Relaxed structures: P42/nmc ZrO2(001) on Cmce Ta3I7(001)

9 cells of ZrO2(001) on 1 of Ta3I7(001), with [010] along [1-10]; the film is strained by −0.8% and −4.3% in the plane and +1.5% along its normal. The learned potential PET-MAD placed the film on the substrate, for up to three pairs of terminations. DFT then relaxed up to 6 Å on each side of the interface, with the rest of the substrate held and the rest of the film rigid, and the same atoms of each slab alone.

The interface (56 I, 126 O, 24 Ta and 63 Zr atoms), relaxed in r2SCAN+rVV10:
269
Lattice="10.5116 0 0 0.3796 10.5048 0 0 0 60.48" pbc="T T F"
I 1.857 9.152 7.269
I 9.625 6.599 7.46
I 0.45 2.342 7.598
I 8.55 10.258 7.597
Ta 10.327 8.824 9.261
Ta 1.569 0.478 9.36
Ta 9.437 1.113 9.702
I 4.07 9.453 10.367
I 1.393 6.817 10.455
I 2.848 2.674 10.558
I 8.09 7.811 10.617
I 6.852 1.134 10.828
I 9.53 3.704 10.805
Ta 1.444 9.395 11.543
Ta 0.562 1.659 11.96
Ta 9.217 9.992 11.952
I 4.076 6.673 13.576
I 2.313 0.276 13.655
I 10.531 8.203 13.655
I 1.293 4.109 13.777
I 6.738 9.361 13.777
I 5.086 2.951 13.899
I 7.759 5.529 13.899
I 9.142 1.42 13.977
Ta 3.782 4.746 15.602
Ta 6.012 6.897 15.602
Ta 6.51 4.149 16.007
I 1.784 6.363 16.75
I 4.468 8.952 16.75
I 2.645 2.551 16.926
I 8.246 7.953 16.926
I 6.423 1.553 17.102
I 9.107 4.142 17.102
Ta 4.381 6.356 17.845
Ta 4.88 3.608 18.25
Ta 7.109 5.759 18.25
I 1.749 9.085 19.874
I 3.132 4.976 19.953
I 5.805 7.554 19.953
I 4.153 1.143 20.075
I 9.599 6.396 20.075
I 0.36 2.302 20.197
I 8.578 10.228 20.197
I 6.815 3.832 20.276
Ta 1.664 0.506 21.901
Ta 10.325 8.86 21.901
Ta 9.447 1.104 22.306
I 1.357 6.805 23.049
I 4.042 9.394 23.049
I 2.8 2.701 23.225
I 8.091 7.804 23.225
I 6.85 1.11 23.401
I 9.534 3.7 23.401
Ta 1.444 9.401 24.144
Ta 0.566 1.644 24.549
Ta 9.227 9.999 24.549
I 4.076 6.673 26.173
I 2.313 0.276 26.252
I 10.531 8.203 26.252
I 1.293 4.109 26.374
I 6.738 9.361 26.374
I 5.086 2.951 26.496
I 7.759 5.529 26.496
I 9.142 1.42 26.575
Ta 3.795 4.766 28.223
Ta 6.005 6.896 28.197
Ta 6.534 4.121 28.577
I 1.773 6.405 29.338
I 4.471 8.995 29.299
I 8.308 7.957 29.543
I 2.651 2.606 29.575
I 6.437 1.588 29.768
I 9.13 4.205 29.755
Ta 4.349 6.445 30.456
Ta 7.021 5.784 30.744
Ta 4.892 3.673 30.878
I 5.939 7.725 32.437
I 3.143 5.064 32.583
I 4.11 1.344 32.739
I 6.935 3.983 32.83
O 5.501 9.773 35.244
O 8.726 3.019 35.303
O 1.637 3.247 35.267
O 5.291 6.387 35.327
O 8.826 6.524 35.285
O 1.771 6.729 35.271
O 8.919 10.025 35.294
O 1.929 10.203 35.269
O 5.317 2.94 35.356
Zr 5.115 1.076 36.111
Zr 1.629 1.489 36.215
Zr 8.611 1.268 36.297
Zr 5.26 4.644 36.329
Zr 8.764 4.773 36.279
Zr 1.738 4.994 36.257
Zr 5.371 8.104 36.313
Zr 8.874 8.277 36.277
Zr 1.869 8.49 36.263
O 3.413 1.322 37.13
O 6.807 1.264 37.205
O 10.396 1.288 37.223
O 3.465 4.797 37.246
O 10.63 8.345 37.247
O 7.037 4.8 37.283
O 10.512 4.784 37.265
O 3.603 8.268 37.256
O 7.136 8.257 37.285
O 1.683 2.975 37.944
O 8.683 2.992 37.948
O 8.836 6.55 37.948
O 1.946 10.043 37.949
O 5.419 10.031 37.912
O 5.194 3.148 38.008
O 1.788 6.529 37.952
O 5.312 6.53 37.982
O 8.929 10.08 37.953
Zr 10.445 3.016 38.949
Zr 7.164 10.034 38.941
Zr 3.432 3.035 38.951
Zr 6.94 3.034 38.974
Zr 3.544 6.525 38.96
Zr 7.082 6.531 38.968
Zr 10.566 6.523 38.975
Zr 3.689 10.018 38.952
Zr 10.693 10.033 38.95
O 3.374 1.275 39.962
O 6.865 1.272 39.985
O 10.379 1.276 39.989
O 3.486 4.778 39.997
O 7.009 4.782 40.011
O 10.501 4.769 39.994
O 3.618 8.277 39.993
O 7.127 8.286 39.996
O 10.632 8.285 39.99
O 1.684 3.025 40.569
O 5.182 3.024 40.586
O 8.687 3.024 40.572
O 1.802 6.528 40.57
O 5.309 6.529 40.577
O 8.819 6.529 40.568
O 1.936 10.031 40.572
O 5.431 10.028 40.559
O 8.945 10.03 40.572
Zr 1.616 1.275 41.612
Zr 5.12 1.275 41.612
Zr 8.624 1.275 41.612
Zr 1.743 4.777 41.612
Zr 5.247 4.777 41.612
Zr 8.751 4.777 41.612
Zr 1.869 8.278 41.612
Zr 5.373 8.278 41.612
Zr 8.877 8.278 41.612
O 3.368 1.275 42.674
O 6.872 1.275 42.674
O 10.376 1.275 42.674
O 3.495 4.776 42.674
O 6.999 4.776 42.674
O 10.502 4.776 42.674
O 3.621 8.278 42.674
O 7.125 8.278 42.674
O 10.629 8.278 42.674
O 1.679 3.026 43.191
O 5.183 3.026 43.191
O 8.687 3.026 43.191
O 1.806 6.528 43.191
O 5.309 6.528 43.191
O 8.813 6.528 43.191
O 1.932 10.029 43.191
O 5.436 10.029 43.191
O 8.94 10.029 43.191
Zr 3.43 3.024 44.252
Zr 6.934 3.024 44.252
Zr 10.438 3.024 44.252
Zr 3.557 6.525 44.252
Zr 7.061 6.525 44.252
Zr 10.565 6.525 44.252
Zr 3.684 10.027 44.252
Zr 7.187 10.027 44.252
Zr 10.691 10.027 44.252
O 3.366 1.274 45.314
O 6.87 1.274 45.314
O 10.373 1.274 45.314
O 3.492 4.775 45.314
O 6.996 4.775 45.314
O 10.5 4.775 45.314
O 3.619 8.277 45.314
O 7.122 8.277 45.314
O 10.626 8.277 45.314
O 1.676 3.026 45.83
O 5.18 3.026 45.83
O 8.683 3.026 45.83
O 1.802 6.527 45.83
O 5.306 6.527 45.83
O 8.81 6.527 45.83
O 1.929 10.029 45.83
O 5.433 10.029 45.83
O 8.937 10.029 45.83
Zr 1.616 1.275 46.891
Zr 5.12 1.275 46.891
Zr 8.624 1.275 46.891
Zr 1.743 4.777 46.891
Zr 5.247 4.777 46.891
Zr 8.751 4.777 46.891
Zr 1.869 8.278 46.891
Zr 5.373 8.278 46.891
Zr 8.877 8.278 46.891
O 3.368 1.276 47.928
O 6.872 1.276 47.928
O 10.375 1.276 47.928
O 3.494 4.777 47.928
O 6.998 4.777 47.928
O 10.502 4.777 47.928
O 3.621 8.279 47.928
O 7.125 8.279 47.928
O 10.628 8.279 47.928
O 1.68 3.026 48.512
O 5.184 3.026 48.512
O 8.688 3.026 48.512
O 1.806 6.528 48.512
O 5.31 6.528 48.512
O 8.814 6.528 48.512
O 1.933 10.03 48.512
O 5.437 10.03 48.512
O 8.94 10.03 48.512
Zr 3.43 3.02 49.545
Zr 6.934 3.02 49.545
Zr 10.438 3.02 49.545
Zr 3.556 6.521 49.545
Zr 7.06 6.521 49.545
Zr 10.564 6.521 49.545
Zr 3.683 10.023 49.545
Zr 7.187 10.023 49.545
Zr 10.691 10.023 49.545
O 3.38 1.27 50.553
O 6.884 1.27 50.553
O 10.387 1.27 50.553
O 3.506 4.772 50.553
O 7.01 4.772 50.553
O 10.514 4.772 50.553
O 3.633 8.273 50.553
O 7.137 8.273 50.553
O 10.64 8.273 50.553
O 1.693 3.022 51.248
O 5.197 3.022 51.248
O 8.7 3.022 51.248
O 1.819 6.524 51.248
O 5.323 6.524 51.248
O 8.827 6.524 51.248
O 1.946 10.025 51.248
O 5.45 10.025 51.248
O 8.954 10.025 51.248
Zr 1.632 1.272 52.227
Zr 5.136 1.272 52.227
Zr 8.639 1.272 52.227
Zr 1.758 4.773 52.227
Zr 5.262 4.773 52.227
Zr 8.766 4.773 52.227
Zr 1.885 8.275 52.227
Zr 5.389 8.275 52.227
Zr 8.893 8.275 52.227
O 3.384 1.275 53.215
O 6.887 1.275 53.215
O 10.391 1.275 53.215
O 3.51 4.777 53.215
O 7.014 4.777 53.215
O 10.518 4.777 53.215
O 3.637 8.278 53.215
O 7.14 8.278 53.215
O 10.644 8.278 53.215

The strained slab of P42/nmc ZrO2(001) alone (126 O and 63 Zr atoms), relaxed in r2SCAN+rVV10:
189
Lattice="10.5116 0 0 0.3796 10.5048 0 0 0 32" pbc="T T F"
O 1.679 2.849 7.038
O 8.697 3.194 7.038
O 1.805 6.351 7.038
O 8.822 6.696 7.037
O 1.93 9.851 7.037
O 8.951 10.198 7.037
O 5.188 3.011 7.051
O 5.316 6.513 7.051
O 5.441 10.014 7.051
Zr 1.617 1.081 8.011
Zr 5.125 1.259 8.031
Zr 8.633 1.459 8.012
Zr 1.744 4.583 8.013
Zr 5.252 4.76 8.031
Zr 8.759 4.961 8.012
Zr 1.87 8.085 8.013
Zr 5.379 8.262 8.031
Zr 8.886 8.463 8.011
O 3.365 1.253 9.001
O 6.885 1.285 9.001
O 10.382 1.271 8.985
O 3.493 4.756 9.001
O 7.011 4.785 9.002
O 10.507 4.772 8.984
O 3.619 8.257 9.001
O 7.139 8.29 9.002
O 10.633 8.272 8.985
O 1.686 3.044 9.71
O 5.188 3.02 9.705
O 8.691 2.996 9.71
O 1.812 6.544 9.71
O 5.316 6.523 9.705
O 8.816 6.497 9.71
O 1.938 10.043 9.709
O 5.442 10.024 9.706
O 8.944 10.001 9.71
Zr 3.437 3.012 10.715
Zr 6.94 3.006 10.715
Zr 10.445 3.01 10.71
Zr 3.564 6.514 10.714
Zr 7.066 6.508 10.716
Zr 10.57 6.511 10.709
Zr 3.69 10.016 10.714
Zr 7.193 10.009 10.715
Zr 10.698 10.013 10.71
O 3.37 1.26 11.747
O 6.874 1.259 11.748
O 10.378 1.26 11.742
O 3.498 4.762 11.747
O 6.999 4.76 11.748
O 10.505 4.761 11.742
O 3.624 8.264 11.747
O 7.127 8.262 11.748
O 10.631 8.262 11.742
O 1.68 3.009 12.326
O 5.185 3.009 12.326
O 8.69 3.01 12.327
O 1.808 6.511 12.326
O 5.312 6.511 12.326
O 8.816 6.512 12.326
O 1.933 10.012 12.326
O 5.439 10.013 12.326
O 8.943 10.013 12.326
Zr 1.622 1.258 13.367
Zr 5.125 1.258 13.367
Zr 8.629 1.258 13.367
Zr 1.748 4.76 13.367
Zr 5.252 4.76 13.367
Zr 8.756 4.76 13.367
Zr 1.875 8.262 13.367
Zr 5.378 8.262 13.367
Zr 8.882 8.262 13.367
O 3.374 1.258 14.429
O 6.878 1.258 14.429
O 10.381 1.258 14.429
O 3.5 4.76 14.429
O 7.004 4.76 14.429
O 10.508 4.76 14.429
O 3.627 8.261 14.429
O 7.13 8.261 14.429
O 10.634 8.261 14.429
O 1.684 3.009 14.945
O 5.188 3.009 14.945
O 8.692 3.009 14.945
O 1.811 6.511 14.945
O 5.315 6.511 14.945
O 8.819 6.511 14.945
O 1.937 10.013 14.945
O 5.441 10.013 14.945
O 8.945 10.013 14.945
Zr 3.436 3.007 16.007
Zr 6.94 3.007 16.007
Zr 10.444 3.007 16.007
Zr 3.562 6.509 16.007
Zr 7.066 6.509 16.007
Zr 10.57 6.509 16.007
Zr 3.689 10.01 16.007
Zr 7.193 10.01 16.007
Zr 10.697 10.01 16.007
O 3.371 1.257 17.069
O 6.875 1.257 17.069
O 10.379 1.257 17.069
O 3.498 4.759 17.069
O 7.001 4.759 17.069
O 10.505 4.759 17.069
O 3.624 8.26 17.069
O 7.128 8.26 17.069
O 10.632 8.26 17.069
O 1.681 3.009 17.584
O 5.185 3.009 17.584
O 8.689 3.009 17.584
O 1.808 6.51 17.584
O 5.312 6.51 17.584
O 8.816 6.51 17.584
O 1.934 10.012 17.584
O 5.438 10.012 17.584
O 8.942 10.012 17.584
Zr 1.622 1.258 18.646
Zr 5.125 1.258 18.646
Zr 8.629 1.258 18.646
Zr 1.748 4.76 18.646
Zr 5.252 4.76 18.646
Zr 8.756 4.76 18.646
Zr 1.875 8.262 18.646
Zr 5.378 8.262 18.646
Zr 8.882 8.262 18.646
O 3.373 1.259 19.683
O 6.877 1.259 19.683
O 10.381 1.259 19.683
O 3.5 4.76 19.683
O 7.004 4.76 19.683
O 10.507 4.76 19.683
O 3.626 8.262 19.683
O 7.13 8.262 19.683
O 10.634 8.262 19.683
O 1.685 3.01 20.267
O 5.189 3.01 20.267
O 8.693 3.01 20.267
O 1.812 6.511 20.267
O 5.316 6.511 20.267
O 8.819 6.511 20.267
O 1.938 10.013 20.267
O 5.442 10.013 20.267
O 8.946 10.013 20.267
Zr 3.435 3.003 21.3
Zr 6.939 3.003 21.3
Zr 10.443 3.003 21.3
Zr 3.562 6.505 21.3
Zr 7.066 6.505 21.3
Zr 10.57 6.505 21.3
Zr 3.688 10.006 21.3
Zr 7.192 10.006 21.3
Zr 10.696 10.006 21.3
O 3.385 1.253 22.307
O 6.889 1.253 22.307
O 10.393 1.253 22.307
O 3.512 4.755 22.307
O 7.016 4.755 22.307
O 10.519 4.755 22.307
O 3.638 8.257 22.307
O 7.142 8.257 22.307
O 10.646 8.257 22.307
O 1.698 3.005 23.002
O 5.202 3.005 23.002
O 8.706 3.005 23.002
O 1.825 6.507 23.002
O 5.329 6.507 23.002
O 8.832 6.507 23.002
O 1.951 10.008 23.002
O 5.455 10.008 23.002
O 8.959 10.008 23.002
Zr 1.637 1.255 23.982
Zr 5.141 1.255 23.982
Zr 8.645 1.255 23.982
Zr 1.764 4.756 23.982
Zr 5.268 4.756 23.982
Zr 8.771 4.756 23.982
Zr 1.89 8.258 23.982
Zr 5.394 8.258 23.982
Zr 8.898 8.258 23.982
O 3.389 1.258 24.97
O 6.893 1.258 24.97
O 10.397 1.258 24.97
O 3.515 4.76 24.97
O 7.019 4.76 24.97
O 10.523 4.76 24.97
O 3.642 8.262 24.97
O 7.146 8.262 24.97
O 10.65 8.262 24.97
